Relaxed structures from a DFT study of randomly placed interstitial N atoms in Ru (P63/mmc); 12.0 per 100 lattice sites

They can include metastable forms, forms that only their symmetry keeps from distorting, and reference structures, such as a clean host or a free molecule. Many lattices were held, and may come from another functional. Learned potentials proposed many of the starting structures, and made any amorphous part.

A periodic cell (23 N and 192 Ru atoms), relaxed in PBEsol with the lattice free:
215
Lattice="5.4603 -9.4646 -8.7018 10.9766 -0.0059 8.7442 -5.4599 -9.4757 8.7142" pbc="T T T"
N 5.482 -9.491 -6.526
Ru 6.958 -8.614 -5.452
Ru 5.418 -11.191 -5.435
Ru 4.028 -8.664 -5.4
Ru 5.393 -12.659 -3.325
Ru 6.781 -10.23 -3.325
Ru 9.595 -10.109 -3.296
Ru 2.842 -7.982 -3.254
Ru 5.468 -7.878 -3.326
Ru 8.212 -7.875 -3.299
Ru 4.186 -5.487 -3.265
Ru 2.791 -12.718 -3.214
Ru 4.142 -10.226 -3.245
Ru 6.766 -13.393 -1.185
Ru 5.488 -11.12 -1.188
Ru 8.144 -11.147 -1.246
Ru 11.021 -11.138 -1.157
Ru 6.817 -8.628 -1.197
Ru 9.571 -8.504 -1.203
Ru 5.505 -6.345 -1.156
Ru 2.872 -6.232 -1.166
Ru 4.103 -13.462 -1.08
Ru 2.753 -11.213 -1.116
Ru 4.253 -8.647 -1.121
Ru 12.401 -8.583 -1.126
Ru 8.223 -6.272 -1.124
Ru 4.142 -3.958 -1.109
Ru 1.382 -3.887 -1.076
Ru 2.811 -15.788 -1.026
Ru 1.36 -13.384 -1.013
Ru 1.202 -8.668 -1.019
N 2.723 -9.503 -0.108
N 8.164 -14.155 -0.016
N 9.537 -11.918 0.004
N 8.193 -9.482 -0.001
N 10.984 -9.432 -0.038
Ru 5.421 -12.583 1.046
Ru 14.987 -10.295 1.046
Ru 5.496 -7.871 1.036
Ru 2.734 -7.834 1.031
Ru 1.25 -5.611 1.039
Ru 4.186 -5.594 0.951
Ru 6.841 -5.53 1.014
Ru 9.555 -5.486 1.035
Ru -0.041 -3.186 1.032
Ru 2.779 -3.055 1.023
Ru 5.535 -3.108 1.019
Ru 2.837 -17.375 1.127
Ru -0.014 -17.261 1.103
Ru 1.266 -15.055 1.095
Ru 4.252 -15.044 1.116
Ru -0.065 -12.601 1.111
Ru 2.776 -12.549 1.101
Ru 12.421 -10.354 1.112
Ru 4.152 -10.329 1.087
Ru 6.791 -10.304 1.085
Ru 13.78 -7.896 1.128
Ru 8.21 -7.777 1.116
Ru 1.477 -0.888 1.081
Ru 6.797 -15.034 1.222
Ru 1.312 -10.371 1.158
Ru -0.065 -7.862 1.18
Ru 10.878 -7.858 1.169
Ru 10.992 -12.636 1.337
Ru 9.701 -10.29 1.337
Ru 8.306 -12.702 1.37
N 2.75 -14.222 2.149
N 2.743 -4.777 2.12
N 6.848 -11.825 2.343
N 12.303 -7.074 2.269
Ru 5.359 -6.431 3.12
Ru -1.395 -8.731 3.242
Ru 1.344 -8.723 3.232
Ru 4.056 -8.734 3.154
Ru 6.809 -8.71 3.243
Ru 2.649 -6.49 3.215
Ru -0.09 -6.338 3.245
Ru 8.317 -6.235 3.222
Ru -1.345 -3.988 3.228
Ru 1.222 -3.931 3.183
Ru 4.16 -3.944 3.162
Ru 6.977 -3.882 3.163
Ru 4.11 -18.099 3.27
Ru 2.767 -15.873 3.322
Ru -0.021 -15.736 3.305
Ru 12.378 -13.57 3.339
Ru -1.315 -13.447 3.33
Ru 1.294 -13.356 3.312
Ru -0.043 -11.093 3.311
Ru 2.738 -11.053 3.315
Ru 13.761 -11.016 3.301
Ru 12.376 -8.75 3.342
Ru 9.581 -3.966 3.27
Ru 2.742 -1.527 3.268
Ru 5.57 -1.517 3.256
Ru 5.524 -15.79 3.394
Ru 4.15 -13.399 3.378
Ru 5.325 -11.04 3.378
Ru 10.868 -10.955 3.429
Ru 9.534 -8.715 3.351
Ru 10.874 -6.19 3.357
Ru 13.816 -6.242 3.376
Ru 8.161 -15.71 3.457
Ru 6.783 -13.523 3.482
Ru 9.59 -13.432 3.502
Ru 8.3 -10.985 3.474
N 12.355 -11.865 4.391
N 6.845 -7.027 4.404
N 5.535 -4.808 4.401
N 4.164 -2.428 4.54
Ru 2.799 -8.038 5.337
Ru 4.004 -5.66 5.287
Ru 1.287 -5.441 5.332
Ru 2.536 -3.227 5.319
Ru 5.489 -17.356 5.439
Ru 8.187 -17.325 5.427
Ru 1.352 -10.326 5.402
Ru -0.105 -7.989 5.358
Ru 5.355 -7.998 5.352
Ru -2.625 -7.943 5.427
Ru 10.909 -7.947 5.431
Ru -1.397 -5.502 5.414
Ru 8.384 -3.088 5.42
Ru 6.951 -0.74 5.433
Ru 1.385 -14.976 5.457
Ru 4.114 -14.992 5.483
Ru 12.325 -14.958 5.534
Ru 9.569 -14.948 5.541
Ru 2.733 -12.654 5.466
Ru -2.704 -12.626 5.476
Ru 0.016 -12.636 5.474
Ru 4.095 -10.282 5.467
Ru 6.721 -10.342 5.515
Ru -1.351 -10.244 5.468
Ru 12.336 -10.197 5.548
Ru 8.315 -7.774 5.506
Ru 9.627 -5.437 5.516
Ru 12.367 -5.365 5.501
Ru 11.025 -3.192 5.48
Ru 5.837 -3.085 5.451
Ru 6.832 -14.98 5.587
Ru 8.227 -12.668 5.57
Ru 10.893 -12.674 5.608
Ru 5.464 -12.622 5.558
Ru 9.693 -10.263 5.581
Ru 7.114 -5.358 5.554
N 1.382 -7.132 6.435
N 12.352 -7.074 6.52
N 8.167 -9.46 6.566
Ru 4.127 -3.838 7.232
Ru 5.569 -6.412 7.5
Ru 2.79 -6.297 7.5
Ru 5.465 -15.765 7.624
Ru 1.402 -13.395 7.614
Ru 4.105 -13.416 7.609
Ru -2.645 -11.08 7.606
Ru 0.016 -11.053 7.596
Ru 2.719 -11.117 7.578
Ru 1.353 -8.767 7.588
Ru 4.308 -8.712 7.56
Ru -0.097 -6.313 7.601
Ru 8.247 -1.609 7.626
Ru 9.474 -18.073 7.663
Ru 8.232 -15.793 7.673
Ru 10.875 -15.735 7.7
Ru 6.863 -13.381 7.66
Ru 9.587 -13.436 7.723
Ru 5.451 -11.083 7.652
Ru 8.244 -11.137 7.727
Ru 10.961 -11.103 7.734
Ru -1.297 -8.726 7.676
Ru 6.821 -8.618 7.695
Ru 8.286 -6.304 7.726
Ru 10.871 -6.322 7.703
Ru 6.942 -3.92 7.663
Ru 9.638 -3.937 7.666
Ru 11.01 -1.675 7.654
Ru -3.862 -8.786 7.772
Ru 9.623 -8.662 7.807
N 5.466 -4.736 8.693
N 2.783 -9.398 8.791
N 4.146 -7.073 8.767
Ru 6.834 -14.942 9.765
Ru 2.788 -12.657 9.772
Ru 5.406 -12.67 9.774
Ru -1.321 -10.285 9.809
Ru 1.318 -10.31 9.831
Ru 8.292 -3.122 9.829
Ru 9.658 -14.981 9.873
Ru 8.309 -12.724 9.857
Ru 4.188 -10.317 9.855
Ru 9.67 -10.271 9.878
Ru 6.825 -10.14 9.856
Ru 8.192 -7.916 9.91
Ru 0.034 -7.841 9.888
Ru 6.905 -5.545 9.877
Ru 9.593 -5.527 9.852
Ru 5.572 -7.912 9.959
Ru 2.673 -7.765 10.008
Ru 4.098 -5.54 10.158
N 6.858 -11.82 10.931
Ru 2.786 -11.049 11.982
Ru 8.323 -11.026 12.041
Ru 1.378 -8.696 12.032
Ru 4.106 -8.716 12.025
Ru 8.218 -6.343 12.049
Ru 6.888 -13.5 12.051
Ru 5.423 -10.982 12.072
Ru 6.87 -8.659 12.083
Ru 5.534 -6.284 12.089
Ru 5.317 -7.802 14.095
Ru 6.983 -10.329 14.206
Ru 4.092 -10.232 14.182
N 5.559 -9.417 15.337
N 6.836 -7.196 15.34

A periodic cell (23 N and 192 Ru atoms), relaxed in PBEsol with the lattice free:
215
Lattice="-8.1775 9.4333 -4.37 -2.7197 4.7507 13.1743 10.9095 9.4501 0.0256" pbc="T T T"
Ru -5.48 10.979 -3.352
Ru -6.798 8.644 -3.279
Ru -2.696 11.011 -3.279
Ru -4.065 13.316 -3.326
Ru 1.39 18.035 -3.256
Ru -1.358 13.411 -3.22
Ru -0.006 15.762 -3.207
Ru 2.754 15.752 -3.199
Ru 1.386 13.426 -3.13
Ru -5.487 12.513 -1.293
Ru -1.379 5.511 -1.178
Ru 2.585 7.721 -1.221
Ru -0.039 7.838 -1.188
Ru -4.117 10.202 -1.201
Ru -1.341 10.212 -1.173
Ru 1.275 10.28 -1.163
Ru -4.112 5.527 -1.147
Ru -5.455 7.885 -1.128
Ru -2.756 7.889 -1.149
Ru -6.785 10.195 -1.141
Ru 6.792 10.241 -1.069
Ru 4.201 10.324 -1.145
Ru -2.647 12.618 -1.121
Ru -0.005 12.601 -1.099
Ru 2.746 12.638 -1.096
Ru 5.459 12.598 -1.089
Ru 8.173 12.617 -1.087
Ru -1.34 14.929 -1.067
Ru 1.379 15.002 -1.075
Ru 4.095 14.963 -1.094
Ru 0.022 17.345 -1.072
Ru 2.749 17.308 -1.091
N 2.769 9.398 -0.09
N 4.101 7.129 0.05
N -4.142 11.838 0.078
Ru 1.375 3.967 0.946
Ru -2.675 6.263 0.942
Ru -0.04 6.312 0.933
Ru -1.314 8.694 0.941
Ru 0.113 1.482 1.033
Ru -1.355 4.07 0.976
Ru 2.614 6.231 0.988
Ru 1.262 8.608 1.005
Ru -6.861 8.712 1.038
Ru -4.097 8.769 0.995
Ru -0.106 11.008 0.999
Ru 4.117 13.425 1.03
Ru 6.766 13.41 0.997
Ru 1.385 13.51 1.041
Ru 5.351 15.723 1.046
Ru 5.579 6.255 1.093
Ru 6.887 8.696 1.097
Ru -8.091 10.976 1.08
Ru -2.643 10.959 1.066
Ru 2.84 11.02 1.08
Ru 8.096 10.973 1.058
Ru 5.483 11.086 1.099
Ru -1.352 13.44 1.097
Ru 0.006 15.723 1.096
Ru 2.728 15.772 1.104
Ru -1.376 18.105 1.09
Ru 1.419 18.057 1.076
Ru 4.253 8.835 1.18
Ru -5.556 10.946 1.173
Ru -2.636 15.754 1.212
Ru -6.722 13.292 1.298
Ru -4.016 13.473 1.265
N -1.317 2.373 2.118
N -4.098 7.161 2.137
N 1.359 11.813 2.153
N 1.361 21.207 2.226
N 0.022 18.927 2.27
Ru 1.371 5.58 3.048
Ru -4.101 5.448 3.145
Ru 4.185 5.423 3.125
Ru 8.078 12.699 3.104
Ru 0.136 3.147 3.208
Ru -1.329 5.6 3.153
Ru -2.595 7.911 3.164
Ru 0.076 7.906 3.207
Ru 2.667 7.947 3.205
Ru 5.571 7.856 3.228
Ru -5.564 7.951 3.24
Ru -1.263 10.133 3.164
Ru 9.614 10.119 3.229
Ru 6.747 10.193 3.216
Ru 5.438 12.65 3.179
Ru 4.033 14.933 3.234
Ru -1.311 14.959 3.248
Ru 1.381 10.131 3.282
Ru -4.175 10.306 3.301
Ru 4.125 10.296 3.278
Ru -2.745 12.657 3.326
Ru -0.022 12.658 3.3
Ru 2.805 12.668 3.277
Ru 1.374 15.013 3.273
Ru 2.769 17.316 3.32
Ru -6.801 10.232 3.394
Ru -5.4 12.542 3.42
Ru -4.131 14.939 3.399
Ru -2.693 17.312 3.393
Ru -0.011 17.262 3.369
Ru -8.211 12.457 3.457
Ru 1.47 19.614 3.496
N 2.647 4.743 4.342
N 4.073 7.103 4.303
N 0.02 4.73 4.435
N -2.729 9.461 4.438
N -8.146 14.144 4.43
N -1.35 11.723 4.468
Ru 8.108 11.066 5.153
Ru 6.831 13.34 5.226
Ru -1.451 3.909 5.351
Ru -2.668 6.347 5.365
Ru 2.756 11.143 5.422
Ru 5.477 11.051 5.383
Ru -0.011 15.538 5.435
Ru -2.677 15.551 5.431
Ru 2.751 15.717 5.444
Ru 5.311 15.842 5.368
Ru 0.035 6.436 5.492
Ru -1.253 8.603 5.523
Ru 1.288 8.633 5.464
Ru -4.187 8.672 5.539
Ru 4.21 8.66 5.488
Ru 1.446 13.376 5.545
Ru 4.009 13.386 5.457
Ru 4.085 18.141 5.531
Ru 2.689 6.278 5.63
Ru -5.52 11.023 5.599
Ru 0.109 11.007 5.577
Ru -4.108 13.342 5.557
Ru -6.697 13.386 5.644
Ru -1.371 13.383 5.59
Ru -5.462 15.75 5.603
Ru -4.093 18.207 5.558
Ru -1.345 18.225 5.631
Ru 1.386 18.213 5.626
Ru -8.19 10.98 5.663
Ru -2.924 11.073 5.667
Ru -9.592 13.366 5.69
Ru 0.021 20.453 5.733
N -2.773 4.763 6.581
N -4.135 7.037 6.633
N 2.779 9.462 6.581
N 6.855 11.778 6.645
N 5.454 14.216 6.557
N -1.31 16.527 6.64
N -3.953 16.536 6.702
N 1.329 16.525 6.664
Ru -0.049 7.777 7.711
Ru -1.495 10.245 7.73
Ru 0.026 12.676 7.72
Ru -1.445 5.551 7.793
Ru 1.47 5.613 7.776
Ru 2.78 7.819 7.78
Ru -5.535 7.924 7.828
Ru -2.706 7.883 7.779
Ru -6.838 10.203 7.765
Ru -4.132 10.256 7.79
Ru 1.449 10.335 7.77
Ru 4.132 10.315 7.832
Ru -8.143 12.602 7.78
Ru -5.431 12.596 7.781
Ru -2.721 12.622 7.778
Ru 2.713 12.64 7.8
Ru -4.098 14.846 7.779
Ru -6.817 14.945 7.793
Ru -1.362 14.887 7.804
Ru 1.416 14.872 7.803
Ru 4.109 14.959 7.843
Ru -5.482 17.389 7.781
Ru 2.81 17.374 7.819
Ru 1.392 19.727 7.833
Ru -1.353 19.75 7.846
Ru 0.038 22.051 7.833
Ru 6.691 10.19 7.884
Ru -2.63 17.515 7.917
Ru -0.031 17.516 7.916
Ru 5.411 12.585 7.96
Ru 8.086 12.607 8.046
Ru 6.809 14.87 8.08
N 0.021 9.469 8.792
Ru -4.08 8.666 9.938
Ru -8.177 11.045 9.93
Ru -5.478 11.039 9.908
Ru -2.788 11.047 9.882
Ru -0.035 11.156 9.855
Ru -6.804 13.385 9.881
Ru -4.094 13.388 9.905
Ru -1.368 13.401 9.89
Ru 1.36 13.393 9.927
Ru -2.733 15.771 9.924
Ru 0.01 15.784 9.949
Ru 2.744 15.792 9.945
Ru -2.729 6.348 10.028
Ru -1.451 8.592 9.971
Ru 1.419 8.611 9.95
Ru 2.803 11.084 9.979
Ru 4.069 13.441 9.986
Ru 5.418 15.777 10.041
Ru 1.396 18.146 9.974
Ru 4.082 18.138 9.986
Ru 0.035 6.344 10.051
Ru 5.468 11.024 10.061
Ru 6.82 13.371 10.133
Ru -1.426 10.238 12.006
Ru -1.361 5.522 12.107
Ru -2.754 7.87 12.096
Ru 0.04 7.897 12.118
Ru 1.362 10.187 12.06
Ru 4.145 10.274 12.134
Ru 2.846 12.685 12.094
Ru 6.826 14.987 12.14
Ru 5.441 12.639 12.16

A periodic cell (23 N and 192 Ru atoms), relaxed in PBEsol with the lattice free:
215
Lattice="1.3668 -2.3663 13.0727 -12.3306 -7.0772 0.0072 6.8823 -11.8463 -4.3656" pbc="T T T"
Ru 1.344 -14.829 -3.358
Ru 2.779 -12.667 -3.407
Ru -0.027 -12.554 -3.391
Ru 5.54 -12.617 -3.335
Ru -5.445 -17.327 -3.225
Ru -2.688 -17.329 -3.167
Ru -4.111 -14.932 -3.158
Ru -1.382 -14.922 -3.234
Ru 4.277 -10.313 -3.242
N 2.749 -9.496 -2.289
Ru 4.264 -13.54 -1.289
Ru 1.294 -13.31 -1.337
Ru -1.407 -13.33 -1.153
Ru 2.671 -11.107 -1.193
Ru -4.116 -18.108 -1.134
Ru -5.471 -15.76 -1.072
Ru 0.122 -15.77 -1.141
Ru -2.809 -15.701 -1.073
Ru -6.826 -13.408 -1.082
Ru -4.088 -13.378 -1.067
Ru -8.174 -11.053 -1.132
Ru -2.716 -11.054 -1.104
Ru -0.038 -11.057 -1.079
Ru 5.64 -11.052 -1.115
Ru -5.475 -11.022 -1.101
Ru -4.063 -8.828 -1.129
Ru -6.933 -8.688 -1.134
Ru 4.198 -8.596 -1.08
Ru -2.524 -6.463 -1.099
Ru 2.817 -6.298 -1.06
Ru 1.432 -3.952 -1.093
Ru -1.222 -8.746 -1.02
Ru 1.385 -8.629 -1.029
Ru 0.145 -6.376 -1.041
N -2.793 -4.64 -0.399
N -4.278 -7.099 -0.281
N 2.75 -14.173 -0.076
N 4.122 -11.859 -0.07
N -1.312 -16.532 0.09
N 0.079 -14.195 0.086
N 1.336 -11.855 0.181
Ru -2.664 -3.096 0.944
Ru -8.162 -12.582 1.045
Ru -5.479 -12.637 1.03
Ru -6.913 -10.265 1.015
Ru -5.541 -7.885 1.008
Ru -3.952 -5.584 0.983
Ru 1.451 -5.528 1.043
Ru -2.838 -17.386 1.092
Ru -5.429 -17.33 1.062
Ru -6.861 -14.966 1.086
Ru -4.149 -14.942 1.09
Ru -2.753 -12.564 1.084
Ru -9.527 -10.259 1.065
Ru -4.019 -10.318 1.073
Ru -1.389 -10.29 1.111
Ru 4.13 -10.204 1.114
Ru -10.931 -7.894 1.136
Ru -8.241 -7.856 1.092
Ru -2.594 -7.948 1.078
Ru 0.056 -7.915 1.134
Ru 2.785 -7.911 1.115
Ru -7.006 -5.574 1.098
Ru -1.228 -5.552 1.1
Ru 0.083 -3.167 1.079
Ru -1.516 -14.818 1.206
Ru 5.495 -12.644 1.182
Ru 1.409 -10.15 1.186
Ru 1.477 -15.06 1.271
Ru -0.18 -12.605 1.304
Ru 2.826 -12.68 1.401
N -5.428 -4.734 1.975
N -5.48 -9.439 2.218
Ru -1.337 -3.915 3.142
Ru -1.403 -18.153 3.203
Ru -4.12 -18.048 3.194
Ru -5.504 -15.843 3.194
Ru 6.826 -13.417 3.249
Ru -6.885 -13.348 3.204
Ru -4.052 -13.334 3.233
Ru -8.168 -11.085 3.212
Ru -1.376 -8.815 3.235
Ru 4.122 -8.702 3.246
Ru -2.821 -6.298 3.216
Ru 0.183 -6.254 3.194
Ru 2.803 -6.301 3.2
Ru -3.993 -3.968 3.187
Ru 1.439 -4.034 3.164
Ru -0.067 -1.553 3.186
Ru -2.73 -15.78 3.258
Ru -0.149 -15.698 3.285
Ru 2.897 -15.738 3.332
Ru -5.481 -11.132 3.269
Ru -2.697 -11.067 3.317
Ru 5.502 -11.024 3.274
Ru 1.451 -8.699 3.279
Ru -9.48 -8.61 3.256
Ru -6.948 -8.63 3.336
Ru -4.008 -8.637 3.284
Ru -8.223 -6.403 3.304
Ru -5.428 -6.36 3.308
Ru 4.149 -13.473 3.381
Ru -1.418 -13.409 3.394
Ru 1.35 -13.365 3.393
Ru 0.007 -11.003 3.358
Ru 2.769 -11.013 3.365
N 1.343 -16.562 4.29
N -1.32 -7.082 4.258
N -5.461 -14.205 4.379
N -10.942 -9.448 4.357
Ru -3.963 -19.696 5.102
Ru -5.467 -17.26 5.417
Ru -2.755 -17.267 5.393
Ru -8.193 -12.577 5.437
Ru -2.75 -12.598 5.441
Ru 5.387 -12.626 5.436
Ru -9.437 -10.328 5.408
Ru -6.84 -10.292 5.444
Ru -4.132 -10.261 5.405
Ru 1.399 -10.276 5.436
Ru 0.022 -7.958 5.418
Ru -5.453 -7.882 5.428
Ru 2.874 -7.897 5.407
Ru 1.557 -5.519 5.368
Ru -1.392 -5.44 5.387
Ru -0.07 -3.127 5.439
Ru -0.082 -17.267 5.469
Ru -4.036 -15.052 5.497
Ru -6.9 -15.048 5.5
Ru -1.453 -14.978 5.464
Ru 1.306 -14.883 5.466
Ru 4.175 -14.941 5.539
Ru -0.009 -12.591 5.463
Ru 2.745 -12.627 5.47
Ru -5.478 -12.519 5.495
Ru -1.368 -10.28 5.464
Ru 4.121 -10.201 5.454
Ru -8.197 -7.882 5.493
Ru -2.759 -7.941 5.489
Ru -11.027 -7.752 5.472
Ru -6.733 -5.595 5.493
Ru -4.144 -5.53 5.485
Ru -2.763 -3.171 5.509
N -5.39 -18.919 6.483
N -2.7 -18.933 6.536
N 1.413 -7.144 6.612
N 0.002 -4.718 6.616
Ru -2.942 -11.125 7.523
Ru -9.562 -8.74 7.473
Ru -6.828 -8.685 7.536
Ru 2.692 -15.741 7.574
Ru -1.407 -13.49 7.586
Ru -4.155 -13.424 7.634
Ru 1.362 -13.382 7.58
Ru 4.093 -13.394 7.647
Ru -8.237 -11.064 7.604
Ru -5.508 -11.068 7.635
Ru 0.171 -10.999 7.592
Ru 2.78 -11.029 7.597
Ru 5.481 -11.031 7.649
Ru -4.188 -8.714 7.557
Ru -1.226 -8.706 7.607
Ru -5.488 -6.438 7.596
Ru -2.764 -6.314 7.604
Ru 1.49 -3.902 7.641
Ru -5.461 -15.744 7.693
Ru -2.744 -15.738 7.691
Ru -0.073 -15.707 7.66
Ru -6.857 -13.392 7.659
Ru 6.69 -13.408 7.699
Ru 1.476 -8.832 7.678
Ru 4.184 -8.7 7.658
Ru 2.89 -6.282 7.693
Ru -1.46 -3.878 7.716
Ru -4.068 -17.983 7.766
Ru -1.451 -18.003 7.824
Ru -0.093 -6.394 7.759
N -1.381 -11.792 8.625
N -2.643 -9.517 8.747
N -1.333 -7.141 9.099
Ru -8.283 -8.024 9.618
Ru 2.623 -12.669 9.715
Ru -5.548 -7.959 9.741
Ru -6.812 -14.983 9.817
Ru -4.1 -14.951 9.829
Ru -1.384 -14.98 9.827
Ru -2.81 -12.689 9.82
Ru -8.197 -12.597 9.848
Ru -5.463 -12.622 9.801
Ru 0.07 -12.61 9.808
Ru -9.535 -10.267 9.759
Ru -6.879 -10.297 9.754
Ru 4.171 -10.13 9.794
Ru 2.837 -7.912 9.835
Ru -4.064 -5.561 9.788
Ru 1.461 -5.53 9.821
Ru -0.035 -3.18 9.795
Ru -5.431 -17.303 9.855
Ru -4.243 -10.236 9.865
Ru -1.127 -10.242 9.911
Ru 1.454 -10.247 9.857
Ru 0.251 -7.993 9.894
Ru -3.005 -7.915 9.927
Ru -1.402 -5.344 9.896
N -6.945 -7.094 10.878
N -10.973 -9.407 10.974
Ru -4.366 -8.548 11.949
Ru -2.979 -6.156 11.936
Ru 0.226 -6.248 11.942
Ru -8.182 -11.038 12.021
Ru -6.929 -8.776 12.05
Ru -5.539 -6.199 12.036
Ru 1.448 -4.035 12.024
Ru -1.368 -3.881 11.977
Ru -9.493 -8.716 12.155
